Relaxed surfaces of TiLi4O4 (Cmcm)

Miller indices refer to the conventional cell with roughly a = 7.8 Å, b = 7.5 Å, c = 6.1 Å. A slab's termination, or an adsorbate's site, needn't be the most stable one. Unless it was free, the lattice is the bulk crystal's, which may come from another functional.

A (110) slab (16 Li, 16 O and 4 Ti atoms), relaxed in r2SCAN+rVV10:
36
Lattice="5.3742 0 0 0 6.1035 0 0 0 24.1153" pbc="T T F"
Li 1.684 4.578 7.446
Li 4.089 0.057 7.708
Li 4.089 2.995 7.708
O 0.59 3.06 7.826
O 0.59 6.095 7.826
O 3.132 1.526 8.264
O 3.365 4.578 8.432
Ti 1.322 1.526 8.495
Li 0.101 4.578 8.977
Li 4.168 1.526 9.89
Ti 2.906 4.578 10.22
O 0.827 1.526 10.269
O 1.14 4.578 10.646
O 3.626 3.076 10.958
O 3.626 6.079 10.958
Li 0.18 0.007 11.217
Li 0.18 3.045 11.217
Li 2.441 1.526 11.36
Li 1.439 4.578 12.755
Li 3.7 3.059 12.898
Li 3.7 6.096 12.898
O 0.254 0.025 13.158
O 0.254 3.027 13.158
O 2.741 1.526 13.469
O 3.053 4.578 13.846
Ti 0.975 1.526 13.895
Li 5.087 4.578 14.225
Li 3.779 1.526 15.138
Ti 2.558 4.578 15.621
O 0.516 1.526 15.683
O 0.748 4.578 15.851
O 3.291 0.009 16.289
O 3.291 3.043 16.289
Li 5.166 3.109 16.408
Li 5.166 6.047 16.408
Li 2.196 1.526 16.669

A (221) slab (40 Li, 40 O and 10 Ti atoms), relaxed in r2SCAN+rVV10:
90
Lattice="5.3742 0 0 0.3735 13.3325 0 0 0 29.4564" pbc="T T F"
Li 2.061 2.207 7.587
O 0.647 3.06 8.299
Li 4.187 3.202 8.311
O 3.497 1.44 8.354
Li 5.373 1.3 8.832
O 3.135 4.262 9.364
Li 4.095 5.834 9.49
Ti 1.325 4.184 9.606
O 0.6 5.845 9.59
Ti 2.904 0.669 9.943
Li 1.715 7.384 9.888
O 1.076 0.479 10.131
O 3.999 12.415 10.151
Li 0.446 12.231 10.317
O 3.39 6.967 10.794
O 0.615 8.598 10.826
Li 4.103 8.737 10.77
Li 4.109 3.564 10.916
O 0.782 3.424 11.178
O 3.547 1.757 11.282
Li 5.469 6.778 11.268
Li 0.149 1.603 11.44
Li 4.012 11.431 11.776
O 3.14 9.757 11.949
O 0.668 11.392 11.997
Ti 1.341 9.692 12.098
Li 2.386 2.963 12.263
Li 1.87 12.909 12.269
Ti 2.898 6.245 12.427
O 3.58 4.556 12.495
Li 0.155 4.445 12.688
O 1.122 6.08 12.767
Li 3.719 0.94 13.041
O 0.307 0.848 13.205
O 3.458 12.485 13.326
Li 4.162 9.17 13.417
Li 5.497 12.314 13.641
O 3.602 7.287 13.739
O 0.792 9.004 13.715
Li 5.542 7.22 13.953
O 2.75 2.077 14.232
Li 3.711 3.711 14.252
O 0.282 3.626 14.407
Ti 0.958 1.932 14.529
Li 1.464 5.174 14.732
Li 2.416 8.556 14.724
Ti 2.922 11.798 14.927
O 3.598 10.104 15.05
Li 5.544 10.019 15.205
O 1.13 11.653 15.224
Li 3.713 6.51 15.503
O 3.088 4.726 15.741
O 0.279 6.443 15.718
Li 3.758 1.417 15.815
Li 5.092 4.56 16.039
O 0.422 1.245 16.13
O 3.573 12.882 16.252
Li 5.535 12.79 16.416
O 2.758 7.65 16.69
Li 3.725 9.285 16.768
Ti 0.982 7.485 17.029
O 0.3 9.174 16.962
Li 2.01 0.821 17.187
Li 1.495 10.768 17.194
Ti 2.539 4.038 17.358
O 3.212 2.338 17.46
O 0.74 3.974 17.508
Li 5.242 2.3 17.68
Li 3.731 12.127 18.016
Li 3.786 6.952 18.189
O 5.707 11.974 18.174
O 3.099 10.306 18.278
Li 5.146 10.166 18.541
O 3.266 5.132 18.631
Li 5.151 4.993 18.687
O 0.49 6.763 18.663
Li 3.434 1.499 19.139
O 5.256 1.315 19.305
O 2.805 13.251 19.326
Ti 0.976 13.062 19.513
Li 2.165 6.346 19.568
Ti 2.555 9.546 19.85
O 3.28 7.885 19.867
Li 5.16 7.896 19.966
O 0.746 9.468 20.092
Li 3.881 12.43 20.624
Li 5.067 10.528 21.145
O 0.384 12.291 21.102
O 3.233 10.67 21.158
Li 1.819 11.523 21.87
